Relaxed structures: Fr4OCl2

The outermost plane of Fr on both faces of a (100) film of Fr4OCl2 was replaced by Rb or Cs. The film has 35 atoms in its cell. They relaxed, at the in-plane lattice that an earlier step gave it.

A (100) film of Fr4OCl2, about 14 Å thick (on the ordered crystal's own axes), relaxed in PBEsol:
35
Lattice="5.8099 0 0 0 17.4881 0 0 0 24.6194" pbc="T T F"
Fr 0 8.744 6.181
Fr 0 0 6.517
O 2.905 8.744 6.569
Fr 2.905 5.965 6.822
Fr 2.905 11.523 6.822
Cl 2.905 2.464 7.223
Cl 2.905 15.024 7.223
O 0 0 9.212
Cl 0 6.503 9.16
Cl 0 10.985 9.16
Fr 0 2.811 9.322
Fr 0 14.677 9.322
Fr 2.905 8.744 9.404
Fr 2.905 0 9.642
Fr 0 0 12.31
Cl 2.905 2.399 12.31
Fr 2.905 5.922 12.31
Fr 0 8.744 12.31
O 2.905 8.744 12.31
Fr 2.905 11.566 12.31
Cl 2.905 15.089 12.31
Fr 2.905 0 14.977
Fr 2.905 8.744 15.215
Fr 0 2.811 15.297
Fr 0 14.677 15.297
O 0 0 15.408
Cl 0 6.503 15.46
Cl 0 10.985 15.46
Cl 2.905 2.464 17.397
Cl 2.905 15.024 17.397
Fr 2.905 5.965 17.798
Fr 2.905 11.523 17.798
Fr 0 0 18.103
O 2.905 8.744 18.05
Fr 0 8.744 18.438

A (100) film of Fr4OCl2, about 14 Å thick (on the ordered crystal's own axes), with Rb for the outermost Fr, relaxed in PBEsol:
35
Lattice="5.8099 0 0 0 17.4881 0 0 0 25.2557" pbc="T T F"
Fr 0 0 6.824
Fr 2.905 6.011 6.89
O 2.905 8.744 6.899
Fr 2.905 11.477 6.89
Rb 0 8.744 7.103
Cl 2.905 2.503 7.542
Cl 2.905 14.985 7.542
O 0 0 9.512
Cl 0 6.523 9.51
Cl 0 10.965 9.51
Fr 0 2.818 9.617
Fr 0 14.67 9.617
Fr 2.905 8.744 9.741
Fr 2.905 0 9.95
Fr 0 0 12.628
Cl 2.905 2.387 12.628
Fr 2.905 5.905 12.628
Fr 0 8.744 12.628
O 2.905 8.744 12.628
Fr 2.905 11.583 12.628
Cl 2.905 15.101 12.628
Fr 2.905 0 15.306
Fr 2.905 8.744 15.515
Fr 0 2.818 15.639
Fr 0 14.67 15.639
O 0 0 15.744
Cl 0 6.523 15.746
Cl 0 10.965 15.746
Cl 2.905 2.503 17.714
Cl 2.905 14.985 17.714
Rb 0 8.744 18.153
Fr 0 0 18.431
Fr 2.905 6.011 18.365
O 2.905 8.744 18.357
Fr 2.905 11.477 18.365

A (100) film of Fr4OCl2, about 14 Å thick (on the ordered crystal's own axes), with Cs for the outermost Fr, relaxed in PBEsol:
35
Lattice="5.8099 0 0 0 17.4881 0 0 0 25.2557" pbc="T T F"
Cs 0 8.744 6.744
Fr 0 0 6.826
O 2.905 8.744 6.896
Fr 2.905 5.981 7.08
Fr 2.905 11.507 7.08
Cl 2.905 2.473 7.538
Cl 2.905 15.015 7.538
O 0 0 9.521
Cl 0 6.508 9.51
Cl 0 10.98 9.51
Fr 0 2.81 9.629
Fr 0 14.679 9.629
Fr 2.905 8.744 9.74
Fr 2.905 0 9.955
Fr 0 0 12.628
Cl 2.905 2.392 12.628
Fr 2.905 5.912 12.628
Fr 0 8.744 12.628
O 2.905 8.744 12.628
Fr 2.905 11.576 12.628
Cl 2.905 15.096 12.628
Fr 2.905 0 15.301
Fr 2.905 8.744 15.516
Fr 0 2.81 15.627
Fr 0 14.679 15.627
O 0 0 15.735
Cl 0 6.508 15.746
Cl 0 10.98 15.746
Cl 2.905 2.473 17.718
Cl 2.905 15.015 17.718
Fr 2.905 5.981 18.175
Fr 2.905 11.507 18.175
Fr 0 0 18.43
O 2.905 8.744 18.36
Cs 0 8.744 18.512
